Relaxed structures: Cmcm ScSi(001) on Pnma NiSi(111)

6 cells of ScSi(001) on 3 of NiSi(111), with [3-10] along [10-1]; the film is strained by −1.1% and −2.6% in the plane and +1.3% along its normal. The learned potential PET-MAD placed the film on the substrate, for up to three pairs of terminations. DFT then relaxed up to 6 Å on each side of the interface, with the rest of the substrate held and the rest of the film rigid, and the same atoms of each slab alone.

The interface (60 Ni, 42 Sc and 102 Si atoms), relaxed in r2SCAN+rVV10:
204
Lattice="4.2806 6.2264 0 -14.0121 6.2264 0 0 0 38.4" pbc="T T F"
Ni -11.272 7.168 7.189
Ni -5.175 7.168 7.189
Ni 0.923 7.168 7.189
Si -1.191 1.406 7.479
Si -9.106 7.633 7.479
Si -3.008 7.633 7.479
Si -11.307 5.046 7.665
Si -5.209 5.046 7.665
Si 0.888 5.046 7.665
Si -8.976 4.424 7.808
Si -2.879 4.424 7.808
Ni -13.497 6.068 7.798
Ni -7.399 6.068 7.798
Ni -1.302 6.068 7.798
Si -10.793 10.65 7.808
Si 1.106 2.139 8.135
Ni -6.794 3.553 8.06
Ni -0.696 3.553 8.06
Si -6.808 8.365 8.135
Si -0.711 8.365 8.135
Ni -8.611 9.779 8.06
Ni -2.784 2.45 8.996
Ni -10.699 8.677 8.996
Ni -4.601 8.677 8.996
Ni -9.773 6.186 9.206
Ni -3.675 6.186 9.206
Ni 2.422 6.186 9.206
Si -13.656 6.534 9.957
Si -7.558 6.534 9.957
Si -1.461 6.534 9.957
Ni -5.838 5 10.103
Ni 0.259 5 10.103
Ni -7.655 11.226 10.103
Si -7.236 3.247 10.315
Si -1.139 3.247 10.315
Si -3.595 4.207 10.319
Si 2.502 4.207 10.319
Si -9.053 9.473 10.315
Si -5.412 10.433 10.319
Ni -5.005 2.459 10.487
Ni 1.093 2.459 10.487
Ni -6.822 8.685 10.487
Si -11.21 7.145 10.677
Si -5.112 7.145 10.677
Si 0.985 7.145 10.677
Ni -1.063 1.245 11.431
Ni -8.978 7.471 11.431
Ni -2.88 7.471 11.431
Ni -8.003 4.991 11.694
Ni -1.905 4.991 11.694
Ni -9.82 11.217 11.694
Si -11.86 5.287 12.402
Si -5.763 5.287 12.402
Si 0.335 5.287 12.402
Ni -4.054 3.76 12.613
Ni 2.044 3.76 12.613
Ni -5.871 9.986 12.613
Si 0.635 1.997 12.756
Si -1.805 3 12.816
Si -7.279 8.223 12.756
Si -1.182 8.223 12.756
Si -9.72 9.226 12.816
Si -3.622 9.226 12.816
Ni -11.129 7.463 12.959
Ni -5.031 7.463 12.959
Ni 1.067 7.463 12.959
Si -9.42 5.936 13.17
Si -3.322 5.936 13.17
Si 2.776 5.936 13.17
Ni -13.284 6.236 13.897
Ni -7.164 6.236 13.889
Ni -1.074 6.224 13.895
Ni -0.108 3.756 14.143
Ni -6.191 3.763 14.152
Ni -8.052 9.997 14.175
Si 2.178 4.028 14.902
Si -3.947 4.084 14.9
Si -5.79 10.305 14.911
Ni -2.235 2.539 15.088
Ni -4.096 8.751 15.071
Si -11.558 6.961 15.231
Si 0.628 7.023 15.2
Si -7.895 7.977 15.244
Ni -10.125 8.748 15.233
Si 0.004 1.768 15.32
Si -5.493 6.981 15.31
Si -1.84 7.991 15.269
Ni 2.881 6.239 15.443
Ni -3.25 6.251 15.421
Ni -9.33 6.204 15.454
Si -7.6 4.696 15.625
Si -1.538 4.703 15.683
Si -9.441 10.94 15.741
Ni 0.71 5.035 16.269
Ni -5.317 5.013 16.469
Ni -7.191 11.193 16.472
Ni -4.41 2.505 16.559
Ni 1.706 2.524 16.647
Ni -6.214 8.773 16.641
Si -2.127 2.749 17.395
Ni -8.426 7.559 17.409
Si -4.001 9.04 17.399
Ni -2.211 7.587 17.534
Ni -0.477 1.27 17.631
Si -12.263 6.717 17.625
Si -0.008 6.792 17.714
Si -10.199 9.053 17.714
Ni -7.578 5.082 17.816
Si 2.335 5.817 17.769
Si -3.707 6.012 17.799
Ni -1.413 5.032 17.93
Si -9.804 5.857 17.919
Si -6.157 6.847 17.963
Ni -9.456 11.259 18.049
Si -5.934 3.506 18.088
Si 0.666 3.912 18.235
Si -7.765 9.579 18.165
Ni -3.698 3.885 18.378
Ni -5.169 10.092 19.035
Ni -12.581 8.229 19.205
Si -0.291 0.547 19.921
Si -7.325 3.921 20.033
Si 0.238 5.748 20.005
Sc -4.353 7.545 20
Sc -4.822 2.177 20.084
Sc -1.206 3.189 20.064
Sc 2.743 4.279 20.092
Sc -11.725 5.43 20.053
Sc -8.103 6.535 20.102
Si -10.481 7.946 20.129
Si -3.508 4.897 20.27
Si -6.791 9.033 20.256
Sc 1.951 6.897 21.938
Si -2.591 8.515 21.929
Si -9.57 11.651 21.933
Si -3.137 3.281 21.996
Si 0.62 4.329 21.956
Sc -5.606 4.871 22.041
Sc -1.791 5.9 22.022
Si -10.124 6.473 22.007
Si -6.334 7.476 21.996
Sc -12.602 7.965 21.98
Sc -5.045 10.086 22.018
Sc -8.827 9.029 22.075
Si -0.303 0.641 23.825
Si -7.296 3.766 23.848
Sc 2.701 4.308 23.814
Sc -11.838 5.348 23.849
Si 0.242 5.815 23.825
Sc -4.299 7.425 23.84
Sc -4.848 2.219 23.865
Sc -1.067 3.246 23.853
Si -3.535 4.79 23.86
Sc -8.073 6.392 23.851
Si -10.55 7.91 23.865
Si -6.766 8.942 23.871
Si -3.098 3.286 25.706
Si 0.665 4.324 25.706
Sc -5.572 4.822 25.706
Sc -1.81 5.86 25.706
Si -10.104 6.399 25.706
Sc 1.953 6.898 25.706
Si -6.341 7.437 25.706
Sc -12.578 7.935 25.706
Si -2.579 8.475 25.706
Sc -8.816 8.973 25.706
Sc -5.053 10.011 25.706
Si -9.585 11.588 25.706
Si -0.281 0.613 27.537
Sc -4.815 2.179 27.537
Sc -1.053 3.217 27.537
Si -7.287 3.726 27.537
Sc 2.709 4.255 27.537
Si -3.524 4.764 27.537
Sc -11.821 5.292 27.537
Si 0.238 5.801 27.537
Sc -8.059 6.33 27.537
Sc -4.297 7.368 27.537
Si -10.53 7.877 27.537
Si -6.768 8.915 27.537
Si -3.099 3.282 29.393
Si 0.663 4.319 29.393
Sc -5.565 4.811 29.412
Sc -1.803 5.848 29.412
Si -10.105 6.395 29.393
Sc 1.959 6.886 29.412
Si -6.343 7.433 29.393
Sc -12.571 7.924 29.412
Si -2.581 8.47 29.393
Sc -8.809 8.962 29.412
Sc -5.047 9.999 29.412
Si -9.587 11.583 29.393
Sc -4.822 2.204 31.205
Sc -1.06 3.241 31.205
Sc 2.702 4.279 31.205
Sc -11.828 5.317 31.205
Sc -8.066 6.355 31.205
Sc -4.304 7.392 31.205
Si -0.231 0.459 31.311
Si -7.237 3.572 31.311
Si -3.475 4.61 31.311
Si 0.288 5.647 31.311
Si -10.481 7.723 31.311
Si -6.718 8.76 31.311

The strained slab of Cmcm ScSi(001) alone (42 Sc and 42 Si atoms), relaxed in r2SCAN+rVV10:
84
Lattice="4.2806 6.2264 0 -14.0121 6.2264 0 0 0 25.6" pbc="T T F"
Si -0.272 0.486 7.142
Si -7.278 3.6 7.142
Si -3.515 4.637 7.142
Si 0.247 5.675 7.142
Si -10.521 7.75 7.142
Si -6.759 8.788 7.142
Sc -4.867 2.223 7.254
Sc -1.105 3.261 7.254
Sc 2.658 4.299 7.254
Sc -11.873 5.336 7.254
Sc -8.111 6.374 7.254
Sc -4.348 7.412 7.254
Si -3.146 3.317 9.058
Si 0.616 4.355 9.058
Sc -5.604 4.823 9.058
Sc -1.842 5.861 9.058
Si -10.152 6.431 9.058
Sc 1.921 6.899 9.058
Si -6.39 7.468 9.058
Sc -12.61 7.936 9.058
Si -2.628 8.506 9.058
Sc -8.848 8.974 9.058
Sc -5.085 10.012 9.058
Si -9.634 11.619 9.058
Si -0.33 0.657 10.946
Sc -4.861 2.221 10.938
Sc -1.099 3.259 10.938
Si -7.336 3.771 10.946
Sc 2.664 4.296 10.938
Si -3.574 4.808 10.946
Sc -11.867 5.334 10.938
Si 0.189 5.846 10.946
Sc -8.105 6.372 10.938
Sc -4.342 7.41 10.938
Si -10.58 7.921 10.946
Si -6.817 8.959 10.946
Si -3.137 3.3 12.802
Si 0.625 4.338 12.802
Sc -5.612 4.837 12.802
Sc -1.849 5.875 12.802
Si -10.143 6.413 12.802
Sc 1.913 6.912 12.802
Si -6.381 7.451 12.802
Sc -12.618 7.95 12.802
Si -2.619 8.489 12.802
Sc -8.855 8.988 12.802
Sc -5.093 10.025 12.802
Si -9.625 11.602 12.802
Si -0.32 0.627 14.633
Sc -4.855 2.194 14.633
Sc -1.092 3.231 14.633
Si -7.326 3.74 14.633
Sc 2.67 4.269 14.633
Si -3.564 4.778 14.633
Sc -11.861 5.307 14.633
Si 0.198 5.816 14.633
Sc -8.098 6.345 14.633
Sc -4.336 7.382 14.633
Si -10.57 7.891 14.633
Si -6.808 8.929 14.633
Si -3.139 3.296 16.489
Si 0.623 4.334 16.489
Sc -5.605 4.825 16.508
Sc -1.843 5.863 16.508
Si -10.145 6.409 16.489
Sc 1.92 6.9 16.508
Si -6.383 7.447 16.489
Sc -12.611 7.938 16.508
Si -2.621 8.485 16.489
Sc -8.849 8.976 16.508
Sc -5.086 10.014 16.508
Si -9.627 11.598 16.489
Sc -4.862 2.218 18.301
Sc -1.1 3.256 18.301
Sc 2.663 4.294 18.301
Sc -11.868 5.331 18.301
Sc -8.106 6.369 18.301
Sc -4.343 7.407 18.301
Si -0.27 0.473 18.407
Si -7.276 3.586 18.407
Si -3.514 4.624 18.407
Si 0.248 5.662 18.407
Si -10.52 7.737 18.407
Si -6.758 8.775 18.407

The interface (60 Ni, 42 Sc and 102 Si atoms), relaxed in r2SCAN+rVV10:
204
Lattice="4.2806 6.2264 0 -14.0121 6.2264 0 0 0 38.4" pbc="T T F"
Si -3.016 2.707 7.217
Si -10.931 8.934 7.217
Si -4.833 8.934 7.217
Ni -1.384 1.145 7.409
Si -10.892 5.717 7.386
Si -4.794 5.717 7.386
Si 1.303 5.717 7.386
Si -13.231 6.461 7.397
Si -7.133 6.461 7.397
Si -1.036 6.461 7.397
Ni -9.298 7.371 7.409
Ni -3.2 7.371 7.409
Ni -8.671 4.868 7.658
Ni -2.573 4.868 7.658
Ni -10.488 11.094 7.658
Si -6.825 3.432 7.788
Si -0.727 3.432 7.788
Si -8.642 9.659 7.788
Ni -4.67 3.71 8.525
Ni 1.428 3.71 8.525
Ni -6.487 9.936 8.525
Ni -11.625 7.452 8.845
Ni -5.527 7.452 8.845
Ni 0.571 7.452 8.845
Si -1.451 1.576 9.589
Si -9.366 7.802 9.589
Si -3.268 7.802 9.589
Ni -13.772 6.249 9.757
Ni -7.674 6.249 9.757
Ni -1.576 6.249 9.757
Si -9.07 4.47 9.904
Si -2.973 4.47 9.904
Si -11.515 5.456 9.94
Si -5.417 5.456 9.94
Si 0.68 5.456 9.94
Si -10.887 10.696 9.904
Ni -6.819 3.718 10.155
Ni -0.721 3.718 10.155
Ni -8.636 9.944 10.155
Si 0.983 2.192 10.302
Si -6.931 8.418 10.302
Si -0.833 8.418 10.302
Ni -2.88 2.489 11.075
Ni -10.795 8.715 11.075
Ni -4.697 8.715 11.075
Ni -9.827 6.234 11.31
Ni -3.729 6.234 11.31
Ni 2.368 6.234 11.31
Si -13.677 6.536 12.037
Si -7.58 6.536 12.037
Si -1.482 6.536 12.037
Ni -5.871 5.009 12.248
Ni 0.227 5.009 12.248
Ni -7.688 11.235 12.248
Si -7.279 3.246 12.391
Si -1.182 3.246 12.391
Si -9.096 9.472 12.391
Si -3.622 4.249 12.451
Si 2.475 4.249 12.451
Si -5.439 10.476 12.451
Ni -5.031 2.486 12.594
Ni 1.067 2.486 12.594
Ni -6.848 8.712 12.594
Si -11.237 7.185 12.805
Si -5.139 7.185 12.805
Si 0.959 7.185 12.805
Ni -1.084 1.268 13.486
Ni -8.994 7.502 13.538
Ni -2.884 7.476 13.531
Ni -8.021 5.026 13.799
Ni -1.92 4.99 13.795
Ni -9.794 11.226 13.753
Si -5.761 5.311 14.528
Si -11.866 5.301 14.566
Si 0.291 5.272 14.56
Ni 2.028 3.743 14.654
Ni -4.074 3.759 14.753
Ni -5.868 10.031 14.796
Si 0.589 2.01 14.895
Si -7.263 8.244 14.893
Si -1.193 8.212 14.923
Si -3.621 9.245 14.884
Si -1.836 2.992 14.978
Si -9.716 9.256 14.975
Si 2.751 5.939 15.121
Ni -11.148 7.481 15.098
Ni -5.012 7.477 15.066
Ni 1.039 7.453 15.118
Si -3.309 5.932 15.282
Si -9.401 5.997 15.35
Ni -13.312 6.251 16.005
Ni -7.14 6.246 16.07
Ni -1.083 6.229 16.102
Ni -6.248 3.769 16.231
Ni -0.145 3.705 16.3
Ni -8.032 10.052 16.392
Si 2.169 4.206 16.853
Si -4.011 4.061 17.086
Ni -4.099 8.932 17.108
Si -5.814 10.495 17.114
Ni -10.187 8.872 17.216
Ni -2.302 2.541 17.289
Ni 2.721 6.33 17.3
Si -8.007 7.981 17.291
Si -11.668 7.067 17.436
Si -5.463 7.243 17.395
Si -0.133 1.724 17.538
Ni -3.298 6.273 17.484
Si 0.514 7.104 17.493
Si -1.933 8.069 17.53
Ni -9.466 6.387 17.687
Si -7.698 4.772 17.843
Si -9.574 11.064 17.828
Si -1.641 4.641 17.863
Ni -5.581 5.234 18.118
Ni 0.594 5.082 18.208
Ni 1.543 2.771 18.354
Ni -6.411 8.903 18.523
Ni -11.468 5.17 18.817
Ni -4.435 2.525 18.868
Si -2.464 3.203 19.906
Sc 2.353 6.652 19.907
Sc -8.497 8.682 19.915
Si -9.553 6.076 20
Si -5.968 7.183 19.963
Sc -4.484 9.695 20.048
Si -2.066 8.316 20.085
Si -9.126 11.319 20.121
Si 1.072 4.095 20.16
Sc -1.203 5.761 20.194
Sc -12.036 7.576 20.207
Sc -4.975 4.665 20.312
Si 0.154 0.34 21.924
Sc -4.253 1.999 21.938
Sc -3.766 7.171 21.945
Si -10.013 7.572 21.915
Si -6.287 8.622 21.898
Sc -7.042 11.224 21.914
Sc -0.576 2.974 21.993
Si -6.754 3.487 21.982
Si -2.924 4.546 21.971
Si 0.803 5.58 21.98
Sc -7.573 6.088 21.956
Sc -10.812 10.21 21.97
Si -2.564 3.023 23.836
Si 1.184 4.057 23.826
Sc -5.031 4.568 23.812
Sc -1.267 5.613 23.849
Si -9.59 6.106 23.814
Sc 2.484 6.64 23.847
Si -5.834 7.18 23.799
Sc -12.067 7.652 23.778
Si -2.045 8.218 23.828
Sc -8.291 8.696 23.797
Sc -4.545 9.728 23.783
Si -9.071 11.304 23.811
Si 0.23 0.382 25.671
Sc -4.302 1.958 25.672
Sc -0.54 2.996 25.672
Si -6.776 3.495 25.671
Si -3.014 4.533 25.671
Sc -11.308 5.072 25.672
Si 0.748 5.57 25.671
Sc -7.546 6.109 25.672
Sc -3.784 7.147 25.672
Si -10.02 7.646 25.671
Si -6.258 8.684 25.671
Sc -10.79 10.26 25.672
Si -2.588 3.055 27.503
Si 1.175 4.093 27.503
Sc -5.059 4.602 27.503
Sc -1.297 5.639 27.503
Si -9.594 6.168 27.503
Sc 2.465 6.677 27.503
Si -5.831 7.206 27.503
Sc -12.065 7.715 27.503
Si -2.069 8.244 27.503
Sc -8.303 8.752 27.503
Sc -4.541 9.79 27.503
Si -9.075 11.357 27.503
Si 0.231 0.386 29.359
Sc -4.309 1.97 29.377
Sc -0.547 3.008 29.377
Si -6.775 3.499 29.359
Si -3.013 4.537 29.359
Sc -11.315 5.083 29.377
Si 0.75 5.575 29.359
Sc -7.553 6.121 29.377
Sc -3.791 7.159 29.377
Si -10.019 7.65 29.359
Si -6.256 8.688 29.359
Sc -10.797 10.272 29.377
Sc -5.052 4.577 31.171
Sc -1.29 5.615 31.171
Sc 2.473 6.653 31.171
Sc -12.058 7.69 31.171
Sc -8.296 8.728 31.171
Sc -4.534 9.766 31.171
Si -2.637 3.209 31.276
Si 1.125 4.247 31.276
Si -9.643 6.322 31.276
Si -5.881 7.36 31.276
Si -2.119 8.398 31.276
Si -9.125 11.511 31.276

The interface (60 Ni, 42 Sc and 102 Si atoms), relaxed in r2SCAN+rVV10:
204
Lattice="4.2806 6.2264 0 -14.0121 6.2264 0 0 0 38.4" pbc="T T F"
Ni -4.497 3.507 7.041
Ni 1.601 3.507 7.041
Ni -6.314 9.733 7.041
Ni -11.343 7.321 7.437
Ni -5.246 7.321 7.437
Ni 0.852 7.321 7.437
Si -1.274 1.474 7.801
Si -9.189 7.7 7.801
Si -3.091 7.7 7.801
Si -11.433 5.252 8.101
Si -5.335 5.252 8.101
Si 0.762 5.252 8.101
Si -8.956 4.412 8.155
Si -2.858 4.412 8.155
Ni -13.59 6.112 8.169
Ni -7.493 6.112 8.169
Ni -1.395 6.112 8.169
Si -10.773 10.638 8.155
Ni -6.799 3.598 8.457
Ni -0.702 3.598 8.457
Ni -8.616 9.825 8.457
Si 1.026 2.068 8.592
Si -6.889 8.295 8.592
Si -0.791 8.295 8.592
Ni -2.786 2.448 9.393
Ni -10.7 8.675 9.393
Ni -4.603 8.675 9.393
Ni -9.802 6.184 9.521
Ni -3.705 6.184 9.521
Ni 2.393 6.184 9.521
Si -13.675 6.51 10.358
Si -7.578 6.51 10.358
Si -1.48 6.51 10.358
Ni -5.837 5.004 10.497
Ni 0.26 5.004 10.497
Ni -7.654 11.231 10.497
Si -7.235 3.248 10.693
Si -1.138 3.248 10.693
Si -3.593 4.221 10.687
Si 2.504 4.22 10.687
Si -9.052 9.474 10.693
Si -5.41 10.447 10.687
Ni -5.003 2.46 10.866
Ni 1.095 2.46 10.866
Ni -6.82 8.687 10.866
Si -11.204 7.143 11.057
Si -5.106 7.142 11.057
Si 0.991 7.143 11.057
Ni -1.069 1.246 11.812
Ni -8.983 7.473 11.812
Ni -2.886 7.473 11.812
Ni -8.005 4.987 12.08
Ni -1.907 4.987 12.08
Ni -9.822 11.213 12.08
Si -11.86 5.287 12.786
Si -5.763 5.287 12.786
Si 0.335 5.287 12.786
Ni -4.054 3.76 12.997
Ni 2.044 3.76 12.997
Ni -5.871 9.986 12.997
Si 0.635 1.997 13.14
Si -7.279 8.223 13.14
Si -1.182 8.223 13.14
Si -1.805 3 13.2
Si -9.72 9.226 13.2
Si -3.622 9.226 13.2
Ni -11.129 7.463 13.343
Ni -5.031 7.463 13.343
Ni 1.067 7.463 13.343
Si -9.429 5.93 13.53
Si -3.324 5.938 13.562
Si 2.757 5.924 13.562
Ni -13.286 6.218 14.26
Ni -7.183 6.237 14.322
Ni -1.081 6.234 14.283
Ni -8.007 9.978 14.519
Ni -6.245 3.766 14.555
Ni -0.102 3.755 14.553
Si -3.911 4.058 15.247
Si 2.133 4.085 15.291
Si -5.744 10.252 15.264
Ni -10.165 8.753 15.442
Ni -2.237 2.516 15.509
Si -11.597 7 15.618
Si -5.453 7.055 15.593
Si -0.016 1.723 15.65
Si 0.615 6.967 15.665
Si -7.934 8.022 15.746
Si -1.797 7.994 15.678
Ni -4.021 8.8 15.655
Ni 2.829 6.208 15.835
Ni -9.341 6.252 15.774
Ni -3.202 6.24 15.851
Si -9.412 10.915 16
Si -1.487 4.713 16.054
Si -7.637 4.733 16.258
Ni -5.357 5.04 16.631
Ni -7.138 11.249 16.697
Ni 1.707 2.521 16.933
Ni 0.778 5.021 16.935
Ni -4.379 2.539 17.019
Ni -6.223 8.765 17.061
Si -2.217 2.857 17.838
Si -10.19 9.125 17.779
Ni -0.516 1.229 17.884
Si -9.75 5.951 17.997
Si -6.174 6.69 17.979
Ni -2.299 7.647 17.982
Ni -8.364 7.739 18.115
Si -4.155 9.069 18.07
Si 2.583 5.53 18.248
Si -3.745 5.868 18.192
Ni -9.197 11.218 18.192
Ni -1.482 5.048 18.299
Si -12.202 6.914 18.348
Si -0.039 6.863 18.278
Si 0.159 3.321 18.384
Si -5.688 3.684 18.412
Ni -7.665 5.086 18.724
Si -7.156 10.138 18.669
Si -2.283 1.321 19.843
Si -9.04 9.512 20.035
Si -9.423 4.405 20.13
Si -1.937 6.429 20.143
Sc -3.33 3.916 20.157
Si -5.715 5.388 20.23
Sc -6.439 8.051 20.202
Sc 0.582 5.046 20.296
Sc -10.303 7.1 20.317
Si 1.272 2.341 20.357
Sc -2.805 9.023 20.433
Sc -9.745 12.262 20.436
Sc -7.236 10.653 22.019
Si -5.301 3.908 22.121
Si -1.544 4.958 22.074
Sc -7.785 5.455 22.123
Sc -4.014 6.483 22.123
Sc -0.212 7.541 22.088
Si -8.495 8.078 22.096
Si -4.814 9.095 22.125
Sc -10.976 9.637 22.134
Sc -0.799 2.351 22.153
Si 2.225 6.016 22.164
Si -12.284 7.031 22.19
Si -2.497 1.278 23.987
Si 1.285 2.294 24.007
Sc -3.254 3.884 23.973
Si -9.513 4.385 23.979
Sc 0.497 4.913 23.975
Si -5.736 5.405 23.983
Si -1.961 6.452 23.959
Sc -10.234 7.005 23.979
Sc -6.506 8.028 23.98
Sc -2.756 9.055 23.985
Si -8.94 9.577 23.959
Sc -9.75 12.181 23.987
Sc -0.759 2.333 25.839
Si -5.291 3.91 25.839
Si -1.529 4.947 25.839
Sc -7.765 5.446 25.839
Si 2.233 5.985 25.839
Sc -4.003 6.484 25.839
Si -12.297 7.023 25.839
Sc -0.241 7.521 25.839
Si -8.535 8.06 25.839
Si -4.773 9.098 25.839
Sc -11.009 9.597 25.839
Sc -7.247 10.635 25.839
Si -2.474 1.236 27.67
Si 1.288 2.274 27.67
Sc -3.246 3.841 27.67
Si -9.48 4.35 27.67
Sc 0.516 4.878 27.67
Si -5.718 5.387 27.67
Si -1.955 6.425 27.67
Sc -10.252 6.954 27.67
Sc -6.49 7.992 27.67
Sc -2.728 9.029 27.67
Si -8.962 9.538 27.67
Sc -9.734 12.143 27.67
Sc -0.752 2.321 29.545
Si -5.293 3.905 29.526
Si -1.53 4.943 29.526
Sc -7.759 5.434 29.545
Si 2.232 5.981 29.526
Sc -3.996 6.472 29.545
Si -12.299 7.019 29.526
Sc -0.234 7.51 29.545
Si -8.537 8.056 29.526
Si -4.774 9.094 29.526
Sc -11.002 9.585 29.545
Sc -7.24 10.623 29.545
Sc -3.253 3.865 31.338
Sc 0.509 4.903 31.338
Sc -10.259 6.978 31.338
Sc -6.497 8.016 31.338
Sc -2.735 9.054 31.338
Sc -9.741 12.167 31.338
Si -2.424 1.082 31.444
Si 1.338 2.12 31.444
Si -9.43 4.196 31.444
Si -5.668 5.233 31.444
Si -1.906 6.271 31.444
Si -8.912 9.384 31.444
